Relaxed crystal structures

Ti4NiAg (P4/mmm), relaxed in r2SCAN:
{"group": "P4/mmm", "cell": {"a": 2.965, "c": 10.784}, "sites": [["Ti", "2g", 0, 0, 0.3137], ["Ti", "2h", 0.5, 0.5, 0.143], ["Ni", "1a", 0, 0, 0], ["Ag", "1d", 0.5, 0.5, 0.5]]}

Ti2ReIn (P4/mmm), relaxed in r2SCAN:
{"group": "P4/mmm", "cell": {"a": 3.211, "c": 6.538}, "sites": [["Ti", "2g", 0, 0, 0.218], ["Re", "1c", 0.5, 0.5, 0], ["In", "1d", 0.5, 0.5, 0.5]]}

Ti2ReIn (Fm-3m), relaxed in r2SCAN:
{"group": "Fm-3m", "cell": {"a": 6.431}, "sites": [["Ti", "8c", 0.25, 0.25, 0.25], ["Re", "4a", 0, 0, 0], ["In", "4b", 0.5, 0.5, 0.5]]}
